Relaxed structures: Pm-3m Ca3BiN(110) on F-43m InAs(110)

3 cells of Ca3BiN(110) on 4 of InAs(110), with [1-11] along [1-10]; the film is strained by +1.9% and +1.9% in the plane and −0.7% along its normal. The learned potential PET-MAD placed the film on the substrate, for up to three pairs of terminations. DFT then relaxed up to 6 Å on each side of the interface, with the rest of the substrate held and the rest of the film rigid, and the same atoms of each slab alone.

The interface (44 As, 21 Bi, 63 Ca, 44 In and 21 N atoms), relaxed in r2SCAN+rVV10:
193
Lattice="8.6093 0 0 0 12.1754 0 0 0 60.48" pbc="T T F"
As 2.158 1.722 6.882
As 6.462 1.722 6.882
As 2.158 7.81 6.882
As 6.462 7.81 6.882
In 0.003 0.433 7.614
In 4.308 0.433 7.614
In 0.003 6.521 7.614
In 4.308 6.521 7.614
In 2.162 3.034 9.193
In 6.467 3.034 9.193
In 2.162 9.122 9.193
In 6.467 9.122 9.193
As 0.009 4.554 9.316
As 4.314 4.554 9.316
As 0.009 10.642 9.316
As 4.314 10.642 9.316
As 2.156 1.553 11.409
As 6.461 1.553 11.409
As 2.156 7.641 11.409
As 6.461 7.641 11.409
In 0.003 0.021 11.468
In 4.308 0.021 11.468
In 0.003 6.109 11.468
In 4.308 6.109 11.468
In 2.152 3.044 13.585
In 6.457 3.044 13.585
As 0 4.566 13.585
As 4.305 4.566 13.585
In 2.152 9.132 13.585
In 6.457 9.132 13.585
As 0 10.653 13.585
As 4.305 10.653 13.585
In 0 0 15.737
In 4.305 0 15.737
As 2.152 1.522 15.737
As 6.457 1.522 15.737
In 0 6.088 15.737
In 4.305 6.088 15.737
As 2.152 7.61 15.737
As 6.457 7.61 15.737
In 2.152 3.044 17.89
In 6.457 3.044 17.89
As 0 4.566 17.89
As 4.305 4.566 17.89
In 2.152 9.132 17.89
In 6.457 9.132 17.89
As 0 10.653 17.89
As 4.305 10.653 17.89
In 0 0 20.042
In 4.305 0 20.042
As 2.152 1.522 20.042
As 6.457 1.522 20.042
In 0 6.088 20.042
In 4.305 6.088 20.042
As 2.152 7.61 20.042
As 6.457 7.61 20.042
In 2.152 3.044 22.194
In 6.457 3.044 22.194
As 0 4.566 22.194
As 4.305 4.566 22.194
In 2.152 9.132 22.194
In 6.457 9.132 22.194
As 0 10.653 22.194
As 4.305 10.653 22.194
In 0.02 0.035 24.345
As 2.204 1.503 24.329
As 6.462 1.518 24.333
In 4.274 6.062 24.333
As 2.12 7.586 24.316
As 6.414 7.618 24.333
In 8.555 6.066 24.369
In 4.346 12.133 24.431
In 2.248 9.246 26.343
In 6.48 9.221 26.422
In 6.411 2.934 26.55
In 2.08 2.974 26.502
As 4.274 4.502 26.494
As 8.553 4.518 26.5
As 0.049 10.691 26.512
As 4.328 10.796 26.75
In 4.536 6.641 27.955
As 6.76 7.737 28.599
As 2.293 7.897 28.556
As 6.258 1.395 28.701
In 0.205 6.055 28.682
In 8.541 12.17 28.714
As 1.954 1.721 28.817
In 3.874 0.056 29.242
Ca 8.268 3.065 30.089
Ca 5.947 10.11 30.118
Ca 2.652 6.142 30.673
N 4.248 11.353 31.212
Ca 2.453 9.396 31.334
Ca 5.612 1.662 31.596
Bi 8.384 11.557 31.721
Ca 8.185 5.708 31.914
Bi 2.602 3.341 31.951
N 7.063 3.512 31.956
N 1.296 7.386 32.035
Bi 5.35 7.535 32.007
Ca 2.538 0.424 33.295
Ca 8.361 8.622 33.344
Ca 5.434 4.514 33.358
Ca 5.455 10.531 33.412
Ca 8.393 2.501 33.513
Ca 2.577 6.603 33.734
Bi 5.497 1.375 35.13
N 1.229 1.37 35.176
Ca 2.674 3.405 35.228
Ca 5.566 7.505 35.229
Bi 2.649 9.594 35.179
N 6.936 9.568 35.161
Ca 8.376 11.569 35.183
N 4.084 5.451 35.264
Bi 8.382 5.476 35.281
Ca 2.659 0.391 36.888
Ca 8.398 2.421 36.888
Ca 5.529 4.45 36.888
Ca 2.659 6.479 36.888
Ca 8.398 8.508 36.888
Ca 5.529 10.538 36.888
Ca 5.529 1.406 38.601
Bi 2.659 3.435 38.601
N 6.963 3.435 38.601
Ca 8.398 5.464 38.601
N 1.224 7.494 38.601
Bi 5.529 7.494 38.601
Ca 2.659 9.523 38.601
N 4.094 11.552 38.601
Bi 8.398 11.552 38.601
Ca 2.659 0.391 40.314
Ca 8.398 2.421 40.314
Ca 5.529 4.45 40.314
Ca 2.659 6.479 40.314
Ca 8.398 8.508 40.314
Ca 5.529 10.538 40.314
N 1.224 1.406 42.027
Bi 5.529 1.406 42.027
Ca 2.659 3.435 42.027
N 4.094 5.464 42.027
Bi 8.398 5.464 42.027
Ca 5.529 7.494 42.027
Bi 2.659 9.523 42.027
N 6.963 9.523 42.027
Ca 8.398 11.552 42.027
Ca 2.659 0.391 43.74
Ca 8.398 2.421 43.74
Ca 5.529 4.45 43.74
Ca 2.659 6.479 43.74
Ca 8.398 8.508 43.74
Ca 5.529 10.538 43.74
Ca 5.529 1.406 45.453
Bi 2.659 3.435 45.453
N 6.963 3.435 45.453
Ca 8.398 5.464 45.453
N 1.224 7.494 45.453
Bi 5.529 7.494 45.453
Ca 2.659 9.523 45.453
N 4.094 11.552 45.453
Bi 8.398 11.552 45.453
Ca 2.659 0.391 47.166
Ca 8.398 2.421 47.166
Ca 5.529 4.45 47.166
Ca 2.659 6.479 47.166
Ca 8.398 8.508 47.166
Ca 5.529 10.538 47.166
N 1.229 1.404 48.845
Bi 5.476 1.442 48.841
N 4.099 5.463 48.845
Bi 8.345 5.5 48.841
N 6.969 9.521 48.845
Bi 2.606 9.559 48.841
Ca 2.681 3.424 48.862
Ca 5.551 7.482 48.862
Ca 8.421 11.54 48.862
Ca 8.326 2.472 50.414
Ca 2.587 6.531 50.414
Ca 5.457 10.589 50.414
Ca 2.56 0.466 50.768
Ca 5.43 4.524 50.768
Ca 8.3 8.583 50.768
Ca 5.419 1.489 52.237
N 7.088 3.346 52.224
Ca 8.288 5.548 52.237
N 1.349 7.405 52.224
Ca 2.549 9.606 52.237
N 4.218 11.463 52.224
Bi 2.572 3.499 52.282
Bi 5.442 7.558 52.282
Bi 8.312 11.616 52.282
Ca 8.5 2.351 53.591
Ca 2.76 6.409 53.591
Ca 5.63 10.468 53.591

The strained slab of Pm-3m Ca3BiN(110) alone (21 Bi, 63 Ca and 21 N atoms), relaxed in r2SCAN+rVV10:
105
Lattice="8.6093 0 0 0 12.1754 0 0 0 38.4" pbc="T T F"
Ca 8.514 2.359 7.636
Ca 2.775 6.417 7.637
Ca 5.644 10.476 7.636
Bi 2.561 3.523 8.937
Bi 5.431 7.582 8.937
Bi 8.301 11.64 8.937
Ca 5.422 1.503 8.991
N 7.091 3.362 8.995
Ca 8.293 5.563 8.991
N 1.353 7.42 8.995
Ca 2.552 9.62 8.99
N 4.222 11.479 8.995
Ca 2.548 0.489 10.448
Ca 5.419 4.548 10.447
Ca 8.288 8.607 10.448
Ca 8.317 2.498 10.805
Ca 2.578 6.555 10.806
Ca 5.447 10.614 10.805
N 1.22 1.428 12.356
Bi 5.479 1.459 12.363
Ca 2.673 3.444 12.359
N 4.09 5.486 12.356
Bi 8.349 5.518 12.363
Ca 5.543 7.503 12.359
N 6.96 9.545 12.356
Bi 2.609 9.576 12.363
Ca 8.412 11.562 12.359
Ca 2.658 0.41 14.061
Ca 8.398 2.439 14.061
Ca 5.528 4.469 14.061
Ca 2.658 6.498 14.061
Ca 8.398 8.527 14.061
Ca 5.528 10.556 14.061
Ca 5.528 1.425 15.774
Bi 2.658 3.454 15.774
N 6.963 3.454 15.774
Ca 8.398 5.483 15.774
N 1.223 7.513 15.774
Bi 5.528 7.513 15.774
Ca 2.658 9.542 15.774
N 4.093 11.571 15.774
Bi 8.398 11.571 15.774
Ca 2.658 0.41 17.488
Ca 8.398 2.439 17.488
Ca 5.528 4.469 17.488
Ca 2.658 6.498 17.488
Ca 8.398 8.527 17.488
Ca 5.528 10.556 17.488
N 1.223 1.425 19.201
Bi 5.528 1.425 19.201
Ca 2.658 3.454 19.201
N 4.093 5.483 19.201
Bi 8.398 5.483 19.201
Ca 5.528 7.513 19.201
Bi 2.658 9.542 19.201
N 6.963 9.542 19.201
Ca 8.398 11.571 19.201
Ca 2.658 0.41 20.914
Ca 8.398 2.439 20.914
Ca 5.528 4.469 20.914
Ca 2.658 6.498 20.914
Ca 8.398 8.527 20.914
Ca 5.528 10.556 20.914
Ca 5.528 1.425 22.627
Bi 2.658 3.454 22.627
N 6.963 3.454 22.627
Ca 8.398 5.483 22.627
N 1.223 7.513 22.627
Bi 5.528 7.513 22.627
Ca 2.658 9.542 22.627
N 4.093 11.571 22.627
Bi 8.398 11.571 22.627
Ca 2.658 0.41 24.34
Ca 8.398 2.439 24.34
Ca 5.528 4.469 24.34
Ca 2.658 6.498 24.34
Ca 8.398 8.527 24.34
Ca 5.528 10.556 24.34
N 1.229 1.423 26.018
Bi 5.475 1.461 26.015
Ca 2.68 3.442 26.036
N 4.098 5.482 26.018
Bi 8.345 5.519 26.015
Ca 5.55 7.501 26.036
N 6.968 9.54 26.018
Bi 2.605 9.578 26.015
Ca 8.42 11.559 26.036
Ca 8.326 2.491 27.588
Ca 2.586 6.55 27.588
Ca 5.456 10.608 27.588
Ca 2.559 0.485 27.941
Ca 5.429 4.543 27.941
Ca 8.299 8.602 27.941
Ca 5.418 1.508 29.411
N 7.088 3.365 29.397
Ca 8.288 5.567 29.411
N 1.348 7.424 29.397
Ca 2.548 9.625 29.411
N 4.218 11.482 29.397
Bi 2.572 3.518 29.456
Bi 5.441 7.577 29.456
Bi 8.311 11.635 29.456
Ca 8.499 2.37 30.765
Ca 2.759 6.428 30.765
Ca 5.629 10.487 30.765
